Relaxed point defects in InTl3O6 (Ia-3)

Each is one defect in a periodic cell, named by the atoms that it adds and removes. Nearby atoms may have rearranged, and its site needn't be the most stable one. Unless it was free, the lattice is the bulk crystal's, which may come from another functional.

One O vacancy (In8O47Tl24, charge +2), loosely relaxed in r2SCAN:
79
Lattice="0 0 -10.4904 0 10.4904 0 10.4904 0 0" pbc="T T T"
Tl 7.86 5.597 -10.48
Tl 2.624 10.148 -10.478
Tl 5.247 2.64 -10.133
Tl 10.482 7.872 -10.131
O 1.112 3.651 -9.309
O 1.668 6.505 -9.273
O 4.018 8.796 -9.288
O 8.817 9.24 -9.269
O 9.297 1.659 -9.247
O 6.896 4.006 -9.241
O 6.444 6.929 -9.241
O 3.604 1.235 -9.1
O 6.494 1.212 -8.82
O 3.956 4.028 -8.82
O 9.238 6.454 -8.819
O 1.25 9.313 -8.801
In 2.459 2.694 -8.022
Tl 5.011 10.333 -8.011
In 7.888 2.615 -7.872
Tl 5.565 5.27 -7.885
In 7.886 7.841 -7.856
In 2.614 7.888 -7.87
Tl 10.14 10.484 -7.862
Tl 0.327 5.296 -7.85
O 1.358 1.238 -6.902
O 9.229 4.034 -6.899
O 4.008 6.518 -6.905
O 6.523 9.252 -6.892
O 8.874 1.242 -6.453
O 6.339 3.478 -6.5
O 1.689 3.997 -6.48
O 6.908 6.438 -6.456
O 1.229 6.934 -6.479
O 9.298 8.814 -6.48
O 3.639 9.384 -6.487
Tl 0.013 2.643 -5.575
Tl 5.275 7.856 -5.566
Tl 2.505 0.241 -5.223
Tl 7.874 4.886 -5.234
Tl 2.629 5.615 -5.246
Tl 7.91 10.134 -5.226
Tl 10.465 7.826 -4.874
Tl 5.325 2.66 -4.82
O 3.602 3.98 -4.079
O 6.936 1.24 -4.022
O 1.208 1.624 -3.997
O 9.277 3.565 -3.996
O 8.811 6.484 -4.023
O 4.037 6.912 -3.993
O 6.469 8.824 -4.002
O 1.639 9.189 -4.005
O 4.015 1.21 -3.806
O 6.519 4.06 -3.552
O 1.249 6.424 -3.574
O 9.249 9.27 -3.56
In 2.629 2.616 -2.661
In 7.874 2.624 -2.598
Tl 4.9 5.249 -2.614
Tl 10.126 5.245 -2.611
In 2.614 7.846 -2.602
In 7.873 7.863 -2.609
Tl 0.344 10.448 -2.578
Tl 5.605 10.482 -2.644
O 9.247 1.195 -1.671
O 1.244 4.01 -1.708
O 6.496 6.449 -1.667
O 3.996 9.322 -1.692
O 4.022 3.556 -1.257
O 1.716 1.243 -1.205
O 6.433 1.657 -1.241
O 8.807 4.001 -1.198
O 3.589 6.492 -1.214
O 9.281 6.909 -1.233
O 1.222 8.814 -1.218
O 6.914 9.248 -1.211
Tl 10.468 2.619 -0.398
Tl 5.263 7.866 -0.387
Tl 7.882 0.335 -0.007
Tl 2.583 4.925 -0.049

One Tl vacancy (In8O48Tl23, charge -3), relaxed in r2SCAN:
79
Lattice="0 0 -10.4904 0 10.4904 0 10.4904 0 0" pbc="T T T"
Tl 2.658 4.876 -10.471
Tl 7.816 0.375 -10.436
Tl 2.69 10.139 -10.423
Tl 0.019 7.874 -10.137
Tl 5.213 2.504 -10.05
O 3.341 1.468 -9.501
O 6.925 4.02 -9.293
O 1.665 6.481 -9.291
O 3.955 8.697 -9.328
O 8.833 9.243 -9.294
O 9.35 1.679 -9.235
O 1.186 3.616 -9.238
O 6.482 6.91 -9.248
O 6.555 1.241 -8.859
O 4.007 4.066 -8.795
O 9.248 6.467 -8.822
O 1.229 9.276 -8.805
Tl 10.143 0 -7.869
In 2.641 2.606 -7.859
In 7.861 2.6 -7.885
Tl 0.35 5.245 -7.869
Tl 5.625 5.244 -7.87
In 2.642 7.883 -7.878
In 7.861 7.89 -7.855
O 1.229 1.212 -6.932
O 9.247 4.025 -6.916
O 4.007 6.422 -6.944
O 6.554 9.247 -6.88
O 6.482 3.578 -6.491
O 1.188 6.874 -6.499
O 9.348 8.813 -6.503
O 8.833 1.249 -6.445
O 3.956 1.789 -6.412
O 1.665 4.009 -6.446
O 6.925 6.469 -6.446
O 3.345 9.025 -6.241
Tl 5.213 7.985 -5.692
Tl 0.019 2.616 -5.599
Tl 2.689 0.348 -5.313
Tl 2.658 5.615 -5.267
Tl 7.815 10.116 -5.303
Tl 7.872 4.891 -5.249
Tl 5.231 2.617 -4.912
Tl 0.037 7.893 -4.895
O 6.932 1.252 -4.054
O 1.234 1.677 -4.025
O 9.285 3.575 -3.994
O 3.563 4.014 -4.015
O 8.834 6.489 -4.035
O 4.064 6.917 -4.021
O 6.436 8.809 -3.972
O 1.641 9.273 -3.99
O 6.488 4.032 -3.58
O 1.258 6.459 -3.576
O 9.231 9.292 -3.588
O 4.015 1.201 -3.547
Tl 0.349 -0.001 -2.622
Tl 5.626 -0.001 -2.625
In 2.645 2.603 -2.612
In 7.863 2.614 -2.618
Tl 4.883 5.245 -2.624
Tl 10.154 5.245 -2.625
In 2.646 7.886 -2.635
In 7.864 7.877 -2.631
O 9.231 1.2 -1.658
O 1.258 4.03 -1.673
O 6.491 6.457 -1.672
O 4.015 9.291 -1.701
O 1.643 1.215 -1.255
O 6.436 1.679 -1.277
O 9.287 6.917 -1.254
O 4.064 3.574 -1.228
O 8.836 4.002 -1.214
O 3.565 6.476 -1.234
O 1.236 8.811 -1.22
O 6.936 9.238 -1.194
Tl 0.037 2.598 -0.354
Tl 5.234 7.874 -0.337
Tl 7.873 5.598 0.001

One Tl vacancy (In8O48Tl23, charge -2, atomic moments summing to 0.9 μB), loosely relaxed in r2SCAN:
79
Lattice="0 0 -10.4904 0 10.4904 0 10.4904 0 0" pbc="T T T"
Tl 7.853 0.348 -10.463
Tl 2.65 4.874 -10.474
Tl 2.694 10.136 -10.43
Tl 0.028 7.859 -10.153
Tl 5.187 2.501 -10.053
O 3.36 1.461 -9.492
O 6.902 3.953 -9.29
O 1.667 6.478 -9.291
O 6.485 6.878 -9.257
O 3.969 8.703 -9.332
O 8.839 9.238 -9.304
O 9.311 1.675 -9.236
O 1.186 3.604 -9.231
O 6.549 1.182 -8.788
O 4.008 4.06 -8.793
O 9.245 6.448 -8.838
O 1.225 9.275 -8.815
Tl 10.15 0.001 -7.869
In 2.644 2.604 -7.851
Tl 0.357 5.246 -7.868
Tl 5.609 5.244 -7.868
In 2.643 7.887 -7.885
In 7.878 7.881 -7.889
In 7.88 2.612 -7.848
O 1.225 1.216 -6.923
O 9.245 4.045 -6.898
O 4.006 6.429 -6.945
O 6.554 9.307 -6.947
O 6.486 3.61 -6.482
O 1.189 6.887 -6.505
O 9.314 8.818 -6.504
O 8.839 1.254 -6.434
O 3.974 1.784 -6.413
O 1.668 4.011 -6.446
O 6.903 6.534 -6.449
O 3.374 9.042 -6.264
Tl 5.189 7.988 -5.689
Tl 0.029 2.63 -5.581
Tl 2.693 0.351 -5.307
Tl 2.65 5.616 -5.264
Tl 7.851 10.141 -5.277
Tl 7.864 4.914 -5.238
Tl 5.223 2.629 -4.906
Tl 0.037 7.895 -4.902
O 6.927 1.253 -4.027
O 1.238 1.673 -4.017
O 9.28 3.58 -3.987
O 3.558 4.016 -4.011
O 8.833 6.492 -4.046
O 4.06 6.921 -4.024
O 6.449 8.818 -4.029
O 1.645 9.274 -4.005
O 6.486 4.03 -3.574
O 1.253 6.46 -3.582
O 9.237 9.288 -3.583
O 4.018 1.206 -3.542
Tl 0.362 -0.001 -2.622
Tl 5.613 -0.001 -2.625
In 2.64 2.604 -2.606
In 7.864 2.622 -2.605
Tl 4.875 5.245 -2.626
Tl 10.158 5.245 -2.624
In 2.639 7.884 -2.641
In 7.864 7.868 -2.643
O 9.239 1.205 -1.662
O 1.253 4.026 -1.667
O 6.489 6.457 -1.678
O 4.017 9.285 -1.707
O 9.281 6.912 -1.26
O 1.647 1.211 -1.24
O 6.452 1.669 -1.217
O 4.062 3.571 -1.226
O 8.834 3.999 -1.201
O 3.559 6.473 -1.238
O 1.239 8.814 -1.228
O 6.928 9.236 -1.22
Tl 0.039 2.595 -0.345
Tl 5.226 7.859 -0.346
Tl 7.865 5.576 -0.009

One In vacancy (In7O48Tl24, charge -3), relaxed in r2SCAN:
79
Lattice="0 0 -10.4904 0 10.4904 0 10.4904 0 0" pbc="T T T"
Tl 7.856 0.373 -10.464
Tl 2.606 4.849 -10.459
Tl 7.909 5.597 -10.476
Tl 5.216 2.641 -10.093
Tl 0.028 7.854 -10.115
O 3.764 1.11 -9.467
O 1.022 3.765 -9.381
O 7.001 3.994 -9.301
O 1.687 6.53 -9.281
O 6.499 6.929 -9.265
O 8.832 9.25 -9.272
O 9.285 1.646 -9.235
O 4.059 8.736 -9.237
O 4.138 4.224 -9.007
O 6.531 1.207 -8.805
O 9.266 6.464 -8.804
O 1.258 9.283 -8.844
Tl 4.852 0.03 -7.886
In 7.87 2.623 -7.867
Tl 5.608 5.253 -7.882
In 2.625 7.868 -7.866
In 7.871 7.867 -7.867
Tl 10.132 10.482 -7.852
Tl 0.399 5.215 -7.847
O 9.208 4.038 -6.929
O 3.993 6.452 -6.889
O 6.475 9.271 -6.93
O 1.112 1.022 -6.727
O 6.454 3.598 -6.5
O 6.908 6.486 -6.462
O 1.191 6.999 -6.496
O 9.242 8.807 -6.468
O 3.563 9.206 -6.451
O 8.739 1.251 -6.433
O 4.226 1.481 -6.354
O 1.484 4.136 -6.265
Tl 0.033 2.603 -5.641
Tl 5.222 7.88 -5.617
Tl 2.643 0.396 -5.275
Tl 7.883 4.871 -5.27
Tl 7.832 10.138 -5.258
Tl 2.61 5.606 -5.236
Tl 5.255 2.607 -4.884
Tl 0.015 7.906 -4.892
O 6.93 1.224 -3.994
O 1.209 1.685 -3.96
O 9.273 3.56 -4.018
O 3.601 3.99 -4.037
O 8.808 6.49 -4.045
O 4.03 6.906 -4.003
O 6.448 8.804 -3.998
O 1.686 9.264 -4.025
O 6.488 4.027 -3.584
O 1.227 6.496 -3.561
O 9.246 9.291 -3.559
O 3.995 1.188 -3.491
Tl 10.14 5.232 -2.66
Tl 0.376 0.026 -2.635
Tl 5.599 0.013 -2.584
In 2.625 2.622 -2.622
In 7.87 2.622 -2.622
Tl 4.873 5.219 -2.609
In 2.625 7.868 -2.621
In 7.87 7.867 -2.622
O 1.253 4.056 -1.753
O 9.251 1.217 -1.659
O 6.494 6.444 -1.685
O 4.023 9.239 -1.682
O 4.039 3.56 -1.283
O 8.809 4.021 -1.251
O 1.648 1.255 -1.207
O 6.466 1.685 -1.226
O 3.563 6.471 -1.218
O 9.293 6.93 -1.245
O 1.22 8.829 -1.24
O 6.932 9.244 -1.199
Tl 10.484 2.638 -0.36
Tl 5.234 7.83 -0.351
Tl 2.64 10.13 -0.007

One In vacancy (In7O48Tl24, charge -2, atomic moments summing to 0.9 μB), relaxed in r2SCAN:
79
Lattice="0 0 -10.4904 0 10.4904 0 10.4904 0 0" pbc="T T T"
Tl 7.86 0.37 -10.465
Tl 2.605 4.858 -10.462
Tl 7.903 5.601 -10.479
Tl 5.219 2.642 -10.102
Tl 0.026 7.858 -10.12
O 3.763 1.114 -9.453
O 1.038 3.762 -9.374
O 6.988 3.996 -9.299
O 1.684 6.532 -9.278
O 6.495 6.931 -9.267
O 8.839 9.253 -9.266
O 9.287 1.653 -9.232
O 4.057 8.749 -9.241
O 4.133 4.21 -9.007
O 6.533 1.211 -8.807
O 9.266 6.462 -8.802
O 1.259 9.286 -8.837
Tl 4.86 0.027 -7.886
In 7.87 2.623 -7.867
Tl 5.6 5.252 -7.886
In 2.625 7.867 -7.866
In 7.87 7.868 -7.866
Tl 0.39 5.218 -7.848
Tl 10.14 10.483 -7.847
O 9.206 4.035 -6.926
O 3.991 6.449 -6.896
O 6.474 9.274 -6.93
O 1.118 1.038 -6.731
O 6.452 3.592 -6.501
O 6.901 6.482 -6.468
O 1.193 6.986 -6.492
O 9.245 8.804 -6.466
O 3.566 9.204 -6.455
O 8.753 1.248 -6.434
O 4.212 1.483 -6.359
O 1.488 4.13 -6.282
Tl 0.031 2.604 -5.631
Tl 5.224 7.877 -5.614
Tl 2.644 0.387 -5.273
Tl 7.879 4.875 -5.268
Tl 7.837 10.134 -5.255
Tl 2.606 5.598 -5.236
Tl 5.254 2.603 -4.892
Tl 0.012 7.901 -4.887
O 6.931 1.222 -3.998
O 1.213 1.682 -3.958
O 9.275 3.559 -4.018
O 3.594 3.989 -4.04
O 8.808 6.491 -4.045
O 4.023 6.899 -4.006
O 6.447 8.805 -3.998
O 1.687 9.264 -4.029
O 6.485 4.022 -3.591
O 1.224 6.492 -3.559
O 9.246 9.292 -3.559
O 3.999 1.189 -3.504
Tl 10.136 5.234 -2.655
Tl 0.372 0.024 -2.631
Tl 5.603 0.01 -2.589
In 2.624 2.622 -2.622
In 7.87 2.622 -2.622
Tl 4.877 5.221 -2.612
In 2.624 7.868 -2.622
In 7.87 7.868 -2.621
O 9.254 1.223 -1.652
O 1.25 4.056 -1.74
O 6.493 6.444 -1.684
O 4.025 9.243 -1.685
O 4.036 3.562 -1.286
O 1.655 1.256 -1.203
O 6.464 1.686 -1.225
O 8.808 4.022 -1.247
O 3.561 6.471 -1.215
O 9.293 6.93 -1.244
O 1.226 8.836 -1.237
O 6.931 9.244 -1.198
Tl 10.485 2.642 -0.352
Tl 5.237 7.834 -0.356
Tl 2.644 10.137 -0.007

One interstitial O atom (In8O49Tl24, charge -2), relaxed in r2SCAN:
81
Lattice="0 0 -10.4904 0 10.4904 0 10.4904 0 0" pbc="T T T"
Tl 7.892 5.617 -10.458
Tl 2.449 10.097 -10.416
Tl 5.215 2.572 -10.156
Tl 10.416 8.043 -10.098
O 3.523 1.199 -9.297
O 1.196 3.522 -9.293
O 6.841 4.037 -9.294
O 1.656 6.437 -9.289
O 9.143 1.889 -9.246
O 6.428 6.92 -9.217
O 4.004 8.787 -9.23
O 8.601 9.245 -9.142
O 6.438 1.203 -8.837
O 3.966 4.009 -8.839
O 9.231 6.489 -8.789
O 1.249 9.142 -8.602
Tl 10.098 0.075 -8.043
In 2.595 2.595 -7.897
In 7.782 2.654 -7.862
Tl 0.336 5.215 -7.92
Tl 5.554 5.251 -7.898
Tl 4.875 10.457 -7.892
In 2.632 7.78 -7.837
In 7.837 7.86 -7.781
O 1.2 1.195 -6.97
O 9.218 4.064 -6.922
O 4.001 6.417 -6.878
O 6.455 9.293 -6.841
O 8.789 1.261 -6.489
O 4.008 1.652 -6.527
O 6.418 3.611 -6.493
O 1.653 3.966 -6.484
O 1.199 6.84 -6.455
O 6.88 6.491 -6.418
O 9.289 8.835 -6.438
O 3.572 9.217 -6.428
Tl 10.458 2.6 -5.618
Tl 5.241 7.897 -5.553
Tl 2.573 0.335 -5.277
Tl 7.899 4.938 -5.253
Tl 2.594 5.553 -5.24
Tl 7.919 10.156 -5.216
Tl 5.252 2.593 -4.94
Tl 0.034 7.891 -4.875
O 6.92 1.274 -4.065
O 1.203 1.655 -4.055
O 3.612 3.999 -4.075
O 9.294 3.65 -4.038
O 8.84 6.525 -4.009
O 4.074 6.88 -4
O 6.484 8.838 -3.966
O 1.703 9.229 -4.004
O 4.037 1.197 -3.651
O 6.491 4.074 -3.614
O 1.275 6.427 -3.571
O 9.293 9.296 -3.523
In 2.655 2.63 -2.712
In 7.86 2.711 -2.655
Tl 5.618 0.033 -2.6
Tl 4.938 5.239 -2.595
Tl 10.156 5.276 -2.573
In 2.711 7.837 -2.631
In 7.897 7.896 -2.596
Tl 0.394 10.415 -2.449
O 9.244 1.349 -1.89
O 1.262 4.002 -1.704
O 6.527 6.482 -1.654
O 4.054 9.289 -1.655
O 1.889 1.246 -1.349
O 6.488 1.704 -1.263
O 4.064 3.57 -1.275
O 8.836 4.054 -1.204
O 3.651 6.454 -1.199
O 9.297 6.968 -1.2
O 1.349 8.602 -1.247
O 6.969 9.291 -1.196
Tl 0.076 2.448 -0.395
Tl 5.277 7.918 -0.336
Tl 8.043 0.394 -0.077
O 0 -0.001 -0.001
Tl 2.6 4.874 -0.035

One interstitial O atom (In8O49Tl24, charge -1, atomic moments summing to 0.9 μB), loosely relaxed in r2SCAN:
81
Lattice="0 0 -10.4904 0 10.4904 0 10.4904 0 0" pbc="T T T"
Tl 7.876 5.602 -10.467
Tl 2.529 10.108 -10.474
Tl 5.219 2.589 -10.15
Tl 10.43 7.946 -10.12
O 3.539 1.215 -9.292
O 1.212 3.555 -9.272
O 6.848 4.028 -9.287
O 1.644 6.468 -9.301
O 3.997 8.795 -9.25
O 9.178 1.855 -9.225
O 6.438 6.922 -9.226
O 8.665 9.227 -9.178
O 6.454 1.203 -8.826
O 3.976 4.021 -8.831
O 9.228 6.465 -8.794
O 1.215 9.217 -8.72
Tl 10.071 0.068 -7.959
In 2.606 2.604 -7.884
Tl 0.335 5.222 -7.899
Tl 5.56 5.26 -7.886
In 2.611 7.82 -7.868
Tl 4.875 10.461 -7.893
In 7.793 2.66 -7.85
In 7.845 7.85 -7.797
O 1.205 1.205 -6.952
O 9.222 4.058 -6.901
O 3.991 6.446 -6.905
O 6.465 9.29 -6.863
O 8.775 1.265 -6.464
O 4.022 1.658 -6.513
O 6.421 3.615 -6.481
O 1.654 3.98 -6.47
O 1.199 6.873 -6.487
O 9.29 8.84 -6.457
O 3.557 9.228 -6.462
O 6.881 6.488 -6.424
Tl 10.461 2.608 -5.606
Tl 5.232 7.893 -5.577
Tl 2.592 0.344 -5.276
Tl 2.612 5.571 -5.256
Tl 7.88 4.919 -5.236
Tl 7.9 10.147 -5.217
Tl 5.26 2.598 -4.916
Tl 0.031 7.883 -4.886
O 3.611 4.003 -4.069
O 6.935 1.262 -4.031
O 1.202 1.65 -4.035
O 9.294 3.618 -4.006
O 8.838 6.511 -4.023
O 4.071 6.876 -4.012
O 6.47 8.833 -3.98
O 1.717 9.225 -4.029
O 4.027 1.2 -3.63
O 6.501 4.044 -3.588
O 1.27 6.432 -3.591
O 9.287 9.286 -3.54
In 2.647 2.64 -2.696
Tl 5.617 0.029 -2.6
In 7.881 2.671 -2.625
Tl 4.932 5.231 -2.607
Tl 10.157 5.268 -2.593
In 2.699 7.83 -2.643
In 7.886 7.887 -2.609
Tl 0.421 10.423 -2.533
O 9.278 1.274 -1.773
O 1.264 4.025 -1.698
O 6.517 6.47 -1.662
O 4.038 9.288 -1.667
O 1.827 1.264 -1.314
O 4.054 3.569 -1.266
O 1.314 8.636 -1.268
O 6.496 1.696 -1.242
O 8.848 4.023 -1.192
O 3.644 6.463 -1.206
O 9.28 6.936 -1.221
O 6.954 9.276 -1.201
Tl 0.062 2.546 -0.372
Tl 5.273 7.902 -0.343
O 0 0 -0.002
Tl 7.963 0.383 -0.019
Tl 2.617 4.889 -0.026

One interstitial Tl atom (In8O48Tl25, charge +3), loosely relaxed in r2SCAN:
81
Lattice="0 0 -10.4904 0 10.4904 0 10.4904 0 0" pbc="T T T"
Tl 7.854 5.642 -10.487
Tl 5.301 2.659 -10.172
Tl 10.479 7.89 -10.164
Tl 1.241 1.236 -9.254
O 9.435 1.664 -9.279
O 6.981 3.98 -9.289
O 1.641 6.51 -9.281
O 4.06 8.817 -9.303
O 3.523 1.259 -9.248
O 1.249 3.52 -9.23
O 6.429 6.885 -9.246
O 8.808 9.239 -9.238
O 6.513 1.21 -8.853
O 4.068 4.086 -8.844
O 9.241 6.472 -8.837
O 1.214 9.43 -8.828
Tl 4.913 0.001 -7.875
In 7.888 2.599 -7.861
In 7.801 7.819 -7.883
In 2.633 7.886 -7.893
Tl 5.654 5.238 -7.845
Tl 0.322 5.298 -7.833
In 2.898 2.897 -7.595
Tl 9.978 10.228 -7.592
O 1.261 1.243 -6.971
O 3.995 6.458 -6.953
O 9.272 3.997 -6.927
O 6.476 9.276 -6.927
O 6.461 3.538 -6.498
O 1.205 6.978 -6.511
O 3.566 9.269 -6.494
O 8.82 1.188 -6.433
O 4.088 1.648 -6.427
O 1.65 4.065 -6.404
O 6.894 6.471 -6.444
O 9.146 8.658 -6.389
Tl 0.003 2.616 -5.58
Tl 5.229 7.86 -5.613
Tl 7.863 4.879 -5.264
Tl 2.648 5.651 -5.254
Tl 2.661 0.319 -5.193
Tl 7.793 10.101 -5.197
Tl 0.007 7.852 -4.85
Tl 5.24 2.645 -4.841
O 6.887 1.245 -4.064
O 8.799 6.496 -4.068
O 1.213 1.639 -3.981
O 9.277 3.564 -4.018
O 3.541 3.993 -4.033
O 4.05 6.892 -4.02
O 6.426 8.795 -3.995
O 1.655 9.239 -4.02
O 6.473 4.047 -3.6
O 1.247 6.426 -3.607
O 9.234 9.288 -3.565
O 3.983 1.202 -3.514
In 7.821 2.608 -2.692
Tl 10.103 5.294 -2.7
In 2.61 7.799 -2.673
Tl 5.644 0.004 -2.64
In 2.601 2.63 -2.606
Tl 4.881 5.227 -2.632
In 7.857 7.854 -2.637
Tl 0.329 10.476 -2.601
O 4.106 9.144 -1.834
O 9.241 1.253 -1.685
O 1.191 4.057 -1.675
O 6.499 6.423 -1.696
O 6.474 1.653 -1.252
O 8.661 4.103 -1.347
O 9.29 6.927 -1.259
O 1.257 8.804 -1.253
O 4 3.564 -1.222
O 3.568 6.473 -1.216
O 6.929 9.231 -1.204
O 1.666 1.211 -1.06
Tl 10.231 2.9 -0.515
Tl 5.297 7.791 -0.39
Tl 2.903 9.975 -0.264
Tl 7.893 0.326 -0.015
Tl 2.619 4.911 0

One interstitial Tl atom (In8O48Tl25, charge +1), loosely relaxed in r2SCAN:
81
Lattice="0 0 -10.4904 0 10.4904 0 10.4904 0 0" pbc="T T T"
Tl 7.856 5.645 -10.477
Tl 5.287 2.648 -10.164
Tl 10.487 7.889 -10.154
Tl 1.218 1.213 -9.277
O 3.54 1.265 -9.252
O 9.382 1.684 -9.273
O 6.966 3.985 -9.29
O 1.644 6.509 -9.285
O 4.063 8.81 -9.304
O 1.244 3.536 -9.225
O 6.424 6.889 -9.239
O 8.807 9.238 -9.232
O 6.512 1.206 -8.85
O 4.054 4.09 -8.845
O 9.236 6.467 -8.828
O 1.22 9.379 -8.808
In 7.881 2.6 -7.862
In 7.803 7.819 -7.879
In 2.632 7.878 -7.892
Tl 4.913 10.488 -7.88
Tl 5.642 5.236 -7.847
Tl 0.33 5.284 -7.843
In 2.88 2.878 -7.613
Tl 9.991 10.226 -7.585
O 1.267 1.24 -6.954
O 3.991 6.452 -6.951
O 9.264 4.001 -6.922
O 6.48 9.273 -6.923
O 6.455 3.541 -6.502
O 1.204 6.965 -6.507
O 3.572 9.261 -6.49
O 8.812 1.188 -6.431
O 4.093 1.646 -6.44
O 1.648 4.051 -6.4
O 6.89 6.473 -6.438
O 9.153 8.653 -6.387
Tl 0 2.611 -5.58
Tl 5.228 7.865 -5.609
Tl 7.868 4.883 -5.266
Tl 2.646 5.64 -5.255
Tl 2.65 0.327 -5.207
Tl 7.799 10.101 -5.195
Tl 5.239 2.644 -4.852
Tl 0.016 7.853 -4.847
O 6.892 1.252 -4.069
O 8.803 6.503 -4.062
O 1.209 1.642 -3.982
O 9.275 3.568 -4.013
O 3.543 3.989 -4.039
O 4.055 6.888 -4.019
O 6.432 8.799 -3.989
O 1.665 9.233 -4.024
O 6.475 4.053 -3.604
O 1.255 6.421 -3.603
O 9.241 9.291 -3.561
O 3.987 1.201 -3.527
In 7.821 2.613 -2.69
Tl 10.103 5.296 -2.694
In 2.615 7.8 -2.673
Tl 5.647 0.013 -2.638
In 2.602 2.629 -2.613
Tl 4.885 5.225 -2.626
In 7.865 7.863 -2.629
Tl 0.34 10.484 -2.602
O 4.109 9.149 -1.84
O 9.24 1.26 -1.686
O 1.189 4.06 -1.681
O 6.506 6.429 -1.692
O 6.469 1.663 -1.258
O 8.656 4.105 -1.341
O 9.293 6.931 -1.253
O 1.263 8.804 -1.254
O 4.003 3.57 -1.23
O 3.572 6.478 -1.218
O 6.933 9.238 -1.201
O 1.686 1.217 -1.112
Tl 10.227 2.907 -0.501
Tl 5.299 7.796 -0.391
Tl 2.911 9.989 -0.268
Tl 7.892 0.337 -0.007
Tl 2.613 4.911 -0.003

One interstitial Tl atom (In8O48Tl25, charge +2, atomic moments summing to 0.8 μB), relaxed in r2SCAN:
81
Lattice="0 0 -10.4904 0 10.4904 0 10.4904 0 0" pbc="T T T"
Tl 7.855 5.643 -10.482
Tl 5.294 2.654 -10.168
Tl 10.483 7.89 -10.159
Tl 1.231 1.227 -9.263
O 9.41 1.674 -9.276
O 6.974 3.982 -9.29
O 1.643 6.51 -9.283
O 4.061 8.814 -9.304
O 3.531 1.263 -9.249
O 1.247 3.528 -9.227
O 6.426 6.887 -9.243
O 8.808 9.238 -9.235
O 6.512 1.208 -8.852
O 4.062 4.088 -8.844
O 9.239 6.469 -8.833
O 1.217 9.406 -8.818
Tl 4.913 -0.001 -7.878
In 7.885 2.598 -7.862
In 7.802 7.818 -7.881
In 2.632 7.883 -7.893
Tl 5.648 5.236 -7.846
Tl 0.326 5.291 -7.838
In 2.891 2.889 -7.602
Tl 9.986 10.225 -7.587
O 1.266 1.242 -6.962
O 3.993 6.456 -6.953
O 9.268 3.999 -6.925
O 6.478 9.274 -6.926
O 6.459 3.539 -6.5
O 1.204 6.972 -6.51
O 3.569 9.266 -6.493
O 8.817 1.187 -6.433
O 4.091 1.647 -6.433
O 1.649 4.059 -6.402
O 6.892 6.471 -6.441
O 9.149 8.654 -6.387
Tl 0.002 2.613 -5.58
Tl 5.228 7.863 -5.612
Tl 7.865 4.88 -5.265
Tl 2.647 5.646 -5.255
Tl 2.656 0.323 -5.2
Tl 7.796 10.101 -5.196
Tl 5.239 2.645 -4.845
Tl 0.011 7.852 -4.848
O 6.889 1.248 -4.067
O 8.801 6.499 -4.065
O 1.211 1.64 -3.981
O 9.276 3.566 -4.015
O 3.542 3.991 -4.035
O 4.052 6.891 -4.02
O 6.429 8.797 -3.992
O 1.66 9.237 -4.022
O 6.474 4.05 -3.602
O 1.251 6.424 -3.605
O 9.237 9.29 -3.563
O 3.985 1.201 -3.52
In 7.821 2.61 -2.691
Tl 10.103 5.295 -2.698
In 2.612 7.8 -2.673
Tl 5.646 0.008 -2.639
In 2.601 2.629 -2.609
Tl 4.882 5.226 -2.629
In 7.861 7.858 -2.633
Tl 0.334 10.48 -2.601
O 4.107 9.146 -1.837
O 9.24 1.257 -1.685
O 1.19 4.058 -1.678
O 6.502 6.426 -1.694
O 6.471 1.658 -1.255
O 8.658 4.104 -1.344
O 9.292 6.929 -1.257
O 1.259 8.805 -1.253
O 4.001 3.567 -1.226
O 3.569 6.476 -1.217
O 6.931 9.234 -1.202
O 1.676 1.215 -1.085
Tl 10.228 2.904 -0.507
Tl 5.298 7.793 -0.39
Tl 2.907 9.983 -0.267
Tl 7.893 0.331 -0.011
Tl 2.616 4.911 -0.002

One interstitial In atom (In9O48Tl24, charge +3), loosely relaxed in r2SCAN:
81
Lattice="0 0 -10.4904 0 10.4904 0 10.4904 0 0" pbc="T T T"
Tl 2.616 4.901 -10.483
Tl 5.301 2.651 -10.165
Tl 10.474 7.898 -10.172
O 9.531 1.613 -9.271
O 6.997 3.969 -9.292
O 1.638 6.518 -9.284
O 4.058 8.821 -9.303
In 1.269 1.265 -9.225
O 3.468 1.265 -9.22
O 1.276 3.465 -9.224
O 6.432 6.878 -9.249
O 8.802 9.227 -9.248
O 6.522 1.207 -8.857
O 1.223 9.526 -8.879
O 4.081 4.09 -8.84
O 9.247 6.472 -8.842
Tl 4.903 0.009 -7.878
In 7.904 2.591 -7.869
In 7.802 7.82 -7.885
In 2.625 7.903 -7.9
Tl 5.664 5.236 -7.843
Tl 0.329 5.298 -7.84
In 2.908 2.908 -7.586
Tl 9.986 10.237 -7.612
O 1.267 1.271 -7.026
O 3.994 6.465 -6.958
O 9.28 3.994 -6.94
O 6.469 9.278 -6.933
O 6.468 3.533 -6.5
O 1.202 6.995 -6.522
O 3.553 9.279 -6.497
O 8.824 1.188 -6.437
O 4.092 1.652 -6.414
O 1.653 4.078 -6.4
O 6.898 6.472 -6.444
O 9.151 8.672 -6.402
Tl 0.01 2.613 -5.59
Tl 5.224 7.864 -5.619
Tl 7.866 4.873 -5.269
Tl 2.651 5.661 -5.255
Tl 2.653 0.327 -5.194
Tl 7.792 10.103 -5.203
Tl 0.002 7.856 -4.856
Tl 5.238 2.648 -4.831
O 6.88 1.242 -4.062
O 8.801 6.49 -4.073
O 1.21 1.635 -3.972
O 9.28 3.558 -4.025
O 3.536 3.991 -4.025
O 4.049 6.896 -4.019
O 6.421 8.797 -4.001
O 1.65 9.245 -4.019
O 6.474 4.047 -3.596
O 1.245 6.429 -3.614
O 9.227 9.284 -3.569
O 3.971 1.199 -3.498
In 7.821 2.606 -2.692
Tl 10.106 5.288 -2.702
In 2.608 7.799 -2.672
Tl 5.638 -0.001 -2.636
In 2.594 2.622 -2.589
Tl 4.874 5.222 -2.627
In 7.85 7.847 -2.644
Tl 0.321 10.471 -2.593
O 4.092 9.148 -1.819
O 9.229 1.243 -1.693
O 1.191 4.054 -1.669
O 6.493 6.418 -1.693
O 8.676 4.089 -1.343
O 9.286 6.922 -1.266
O 1.246 8.798 -1.264
O 6.475 1.648 -1.247
O 3.997 3.55 -1.213
O 3.562 6.466 -1.213
O 6.924 9.224 -1.208
O 1.616 1.22 -0.964
Tl 10.239 2.878 -0.508
Tl 5.291 7.789 -0.387
Tl 2.883 9.983 -0.255
Tl 7.901 0.318 -0.021
Tl 7.859 5.635 -0.001
